Relaxed structures: P-3m1 MgBr2(0001) on P-3m1 Tm2O2S(0001)

1 cell of MgBr2(0001) on 1 of Tm2O2S(0001), with [1-210] along [11-20]; the film is strained by −3.1% and −3.1% in the plane and +2.5% along its normal. The learned potential PET-MAD placed the film on the substrate, for up to three pairs of terminations. DFT then relaxed up to 6 Å on each side of the interface, with the rest of the substrate held and the rest of the film rigid, and the same atoms of each slab alone.

The interface (6 Br, 3 Mg, 6 O, 3 S and 6 Tm atoms), relaxed in r2SCAN+rVV10:
24
Lattice="3.7054 0 0 -1.8527 3.209 0 0 0 50.4" pbc="T T F"
O -0.001 2.14 6.769
Tm 1.851 1.07 7.391
S 3.704 0.001 9.29
Tm -0.002 2.139 11.179
O 1.853 1.07 11.799
O 0 2.139 13.472
Tm 1.853 1.07 14.037
S 0 0 15.873
Tm 0 2.139 17.708
O 1.853 1.07 18.273
O 0 2.139 19.947
Tm 1.853 1.07 20.512
S 0 0 22.356
Tm 0 2.139 24.197
O 1.853 1.07 24.782
Br -0.001 2.144 27.653
Mg 1.851 1.074 29.19
Br -0.002 0.004 30.737
Br 0 2.129 34.068
Mg 1.853 1.059 35.608
Br 1.853 3.199 37.147
Br 0.002 2.126 40.454
Mg 1.854 1.055 41.993
Br 1.855 3.197 43.54

The strained slab of P-3m1 MgBr2(0001) alone (6 Br and 3 Mg atoms), relaxed in r2SCAN+rVV10:
9
Lattice="3.7054 0 0 -1.8527 3.209 0 0 0 30.24" pbc="T T F"
Br 0 2.124 7.192
Mg 1.852 1.056 8.739
Br 1.853 3.194 10.276
Br 0.001 2.124 13.575
Mg 1.853 1.054 15.115
Br 1.853 3.194 16.654
Br 0.002 2.121 19.962
Mg 1.854 1.05 21.501
Br 1.855 3.192 23.048
